Trigonal ScPt2Ga4 from first principles

ScPt2Ga4 was built from ScIr2Ga4 (R-3m; itself a constructed crystal) by replacing Ir by Pt.

How was it computed?
The DFT code relaxed the cell in r2SCAN, with the DFT code's soft PAW datasets, plane waves to 500 eV, Gaussian smearing of 0.1 eV. A copy was also relaxed with the hybrid HSE06 and PBEsol.

Computing times, on virtual CPUs of a shared AMD EPYC server
Method | k-points | One run
r2SCAN | 11×11×11 | 83 s on 1 CPU
PBEsol | 11×11×11 | 48 s on 1 CPU
r2SCAN+SOC | 11×11×11 | 1.8 min on 2 CPUs
HSE06 | 9×9×9 | 52 s on 12 CPUs
HSE12s | 9×9×9 | 72 s on 12 CPUs
One run is the wall time to compute the 7-atom cell from scratch, at fixed geometry with those k-points, plus any analysis of its bands, orbitals and charges, which differs between methods.

The resistivity is only the part that phonons cause in a perfect, ordered crystal, by the Boltzmann equation with harmonic phonons and no thermal expansion. In tests, half of 74 compounds measured 1.1 to 2 times r2SCAN's value, or 1.2 to 2.1 times PBEsol's, in part from their defects. A quarter measured more, carbides often several times as much, and a few about a third less than was computed. Spin-orbit coupling is left out, and can matter with Pt: in tests with Ta, W, Re, Ir and Pt, leaving it out put the resistivity 4 to 36% low. The mean over directions is the inverse of the mean conductivity, and is near a polycrystal's value. HSE06 tends to make a metal's bands too wide and its moments too large, so a GGA is often nearer to measurement.

Where are the atoms?
{"space_group": "R-3m (No. 166, hexagonal axes)", "abc_angstrom": [4.339, 4.339, 21.329], "angles": [90, 90, 120], "sites": [["Sc", "3a", 0, 0, 0], ["Ga", "6c", 0, 0, 0.1332], ["Ga", "6c", 0, 0, 0.3909], ["Pt", "6c", 0, 0, 0.2528]]}

What is known of its stability?
At 0 K, r2SCAN finds no imaginary vibration in a supercell of 448 atoms.

What does the calculation predict?
Property | r2SCAN | HSE06 | PBEsol
Formation energy (eV/atom) | −0.801 | −0.875 | −0.773
Volume per atom (Å³) | 16.56 | 16.60 | 16.36
Resistivity from phonons at 300 K (mean over directions), in μΩ cm | 16.6 | n/a | 16.9
Bulk modulus (GPa) | n/a | n/a | 136

It has no band gap in r2SCAN. It has none in HSE06 or HSE12s either.